Relaxed surfaces of SiGeGa2Se2 (R3m)

Miller indices refer to the conventional cell with roughly a = 3.8 Å, c = 66.9 Å. A slab's termination, or an adsorbate's site, needn't be the most stable one. Unless it was free, the lattice is the bulk crystal's, which may come from another functional.

A (0001) slab (4 Ga, 2 Ge, 4 Se and 2 Si atoms), relaxed in r2SCAN+rVV10 with the first 5 atoms held:
12
Lattice="3.8267 0 0 -1.9134 3.3141 0 0 0 32.9526" pbc="T T F"
Se 0 0 11.653
Se 0 2.209 14.907
Ga 1.913 1.105 16.023
Ge 1.913 1.105 18.445
Si 0 0 19.273
Se 0 0 6.971
Ga 0 2.209 8.094
Ga 0 2.209 10.529
Si 0 0 21.614
Ge 0 2.209 22.438
Ga 0 2.209 24.859
Se 1.913 1.105 25.976

A (11-20) slab (24 Ga, 12 Ge, 24 Se and 12 Si atoms), relaxed in r2SCAN+rVV10:
72
Lattice="6.6281 0 0 2.2094 22.2924 0 0 0 23.5068" pbc="T T F"
Ge 2.522 1.78 6.391
Ge 6.391 20.515 6.391
Se 4.511 5.332 6.92
Se 4.412 16.942 6.911
Se 2.138 8.764 6.986
Se 2.146 13.577 7.005
Si 0.438 1.067 7.299
Ga 2.567 4.062 7.322
Ga 6.342 18.234 7.319
Si 8.478 21.213 7.301
Ga 4.028 9.938 7.568
Ga 4.03 12.384 7.573
Si 3.285 1.157 8.693
Si 5.616 21.112 8.694
Ga 5.596 4.439 8.828
Se 1.199 5.463 8.834
Ga 1.101 9.938 8.834
Ga 7.728 12.384 8.839
Se 7.699 16.816 8.825
Ga 3.313 17.816 8.821
Ge 5.55 1.996 8.895
Se 5.574 8.704 8.937
Se 5.571 13.612 8.946
Ge 3.355 20.262 8.895
Ge 2.261 1.973 10.702
Ge 6.641 20.296 10.702
Ga 2.266 4.401 10.793
Se 4.489 5.473 10.812
Se 2.22 8.826 10.798
Ga 4.444 9.925 10.825
Ga 4.446 12.378 10.822
Se 2.222 13.48 10.804
Se 4.41 16.794 10.814
Ga 6.633 17.869 10.79
Si 2.243 21.114 10.849
Si 6.662 1.15 10.85
Si 3.347 1.15 12.656
Ga 5.58 4.401 12.714
Se 1.175 5.473 12.695
Se 5.534 8.826 12.709
Ga 1.13 9.925 12.682
Ga 7.76 12.378 12.685
Se 5.536 13.48 12.703
Se 7.724 16.794 12.693
Ga 3.319 17.869 12.717
Si 5.557 21.114 12.658
Ge 5.576 1.973 12.804
Ge 3.327 20.296 12.805
Ge 2.236 1.996 14.612
Se 2.259 8.704 14.57
Se 2.257 13.612 14.561
Ge 6.669 20.262 14.612
Ga 2.282 4.439 14.679
Se 4.513 5.463 14.673
Ga 4.415 9.938 14.673
Ga 4.413 12.384 14.668
Se 4.385 16.816 14.682
Ga 6.627 17.816 14.685
Si 6.599 1.157 14.814
Si 2.302 21.112 14.813
Ga 7.342 9.938 15.939
Ga 7.344 12.384 15.934
Si 3.753 1.067 16.208
Ga 5.881 4.062 16.185
Ga 3.027 18.234 16.188
Si 5.164 21.213 16.206
Se 5.452 8.764 16.521
Se 5.46 13.577 16.501
Se 1.197 5.332 16.587
Se 7.726 16.942 16.596
Ge 5.836 1.78 17.115
Ge 3.077 20.515 17.116

A (1 0 -1 28) slab (24 Ga, 12 Ge, 24 Se and 12 Si atoms), relaxed in r2SCAN+rVV10 with the first 37 atoms held:
72
Lattice="3.8267 0 0 0 38.1273 0 0 0 30.0303" pbc="T T F"
Se 1.913 36.16 11.49
Se 1.913 24.335 12.783
Ga 0 22.786 13.043
Ga 0 36.399 13.048
Ga 1.913 7.758 13.112
Ge 0 11.863 13.085
Si 1.913 13.243 13.059
Si 0 17.301 13.096
Ge 1.913 18.681 13.071
Ga 1.913 32.287 13.086
Se 0 0.722 13.428
Se 0 6.209 13.372
Se 0 30.734 13.352
Se 0 27.024 14.721
Ga 1.913 0.961 14.986
Ga 0 10.446 15.05
Ge 1.913 14.551 15.023
Si 0 15.931 14.997
Si 1.913 19.99 15.034
Ge 0 21.37 15.008
Ga 1.913 25.475 14.981
Ga 0 34.976 15.023
Se 1.913 8.898 15.31
Se 1.913 33.422 15.289
Se 1.913 3.41 15.366
Se 1.913 29.712 16.658
Ga 0 3.649 16.924
Si 1.913 18.62 16.934
Ge 1.913 24.059 16.946
Ga 0 28.163 16.919
Ga 1.913 13.135 16.988
Ge 0 17.24 16.96
Si 0 22.678 16.972
Ga 1.913 37.665 16.961
Se 0 11.586 17.247
Se 0 36.111 17.227
Se 0 6.099 17.303
Se 0 16.326 7.021
Ga 1.913 14.928 7.708
Se 1.913 30.433 7.955
Si 0 11.684 8.689
Se 1.913 19.012 8.927
Ge 1.913 13.043 9.205
Ga 0 31.031 9.182
Ga 0 17.496 9.264
Se 0 33.445 9.633
Si 0 10.709 10.819
Se 0 21.66 10.847
Si 1.913 14.552 11.089
Ge 0 15.954 11.141
Ga 1.913 20.136 11.134
Ga 1.913 33.723 11.147
Se 1.913 27.992 11.308
Ga 0 29.371 11.316
Ge 1.913 9.539 11.486
Ge 0 26.388 18.549
Ga 1.913 5.306 18.616
Ga 0 2.207 18.934
Ga 0 15.787 18.897
Ge 1.913 19.966 18.89
Si 0 21.367 18.941
Se 1.913 0.635 19.163
Se 1.913 14.257 19.185
Si 1.913 25.208 19.207
Ga 1.913 18.423 20.766
Ge 0 22.881 20.823
Ga 1.913 4.551 20.91
Se 0 16.902 21.106
Se 0 3.052 21.289
Si 1.913 24.239 21.343
Ga 0 20.995 22.319
Se 1.913 19.593 23.008

A (01-15) slab (16 Ga, 8 Ge, 16 Se and 8 Si atoms), relaxed in r2SCAN+rVV10 with the first 17 atoms held:
48
Lattice="3.8267 0 0 1.9134 22.9665 0 0 0 26.6965" pbc="T T F"
Se 1.913 14.93 11.48
Si 3.827 19.434 11.458
Se 1.913 6.695 11.716
Se 3.827 3.246 12
Si 3.827 21.708 12.022
Se 1.913 11.241 12.842
Ga 3.827 15.748 12.821
Ga 3.827 7.521 13.059
Ge 1.913 22.246 13.293
Ge 3.827 18.099 13.404
Ga 3.827 9.884 13.644
Ga 3.827 1.631 13.875
Se 3.827 14.133 14.697
Si 1.913 18.637 14.675
Se 3.827 5.898 14.933
Se 1.913 2.449 15.216
Si 1.913 20.911 15.238
Ge 3.827 18.911 6.848
Ga 3.827 10.215 7.309
Ga 3.827 1.627 7.917
Si 1.913 19.988 8.04
Se 3.827 16.498 8.074
Se 1.913 3.205 8.312
Se 3.827 7.722 8.476
Si 1.913 22.281 8.72
Se 3.827 11.875 9.487
Ga 1.913 16.674 9.613
Ga 1.913 8.344 9.858
Ge 3.827 22.903 10.032
Ge 1.913 19.006 10.203
Ga 1.913 10.684 10.429
Ga 1.913 2.293 10.711
Se 3.827 10.614 16.045
Ga 1.913 15.092 15.98
Ga 1.913 6.861 16.11
Ge 3.827 21.337 16.494
Ga 1.913 9.224 16.688
Ge 1.913 17.446 16.668
Ga 1.913 0.699 17.089
Si 3.827 18.075 17.976
Se 1.913 5.731 18.338
Se 1.913 14.184 18.389
Se 3.827 0.891 18.624
Si 3.827 20.365 18.664
Ga 3.827 7.415 18.841
Ga 3.827 15.764 18.787
Se 1.913 9.152 19.182
Ge 1.913 21.427 19.845
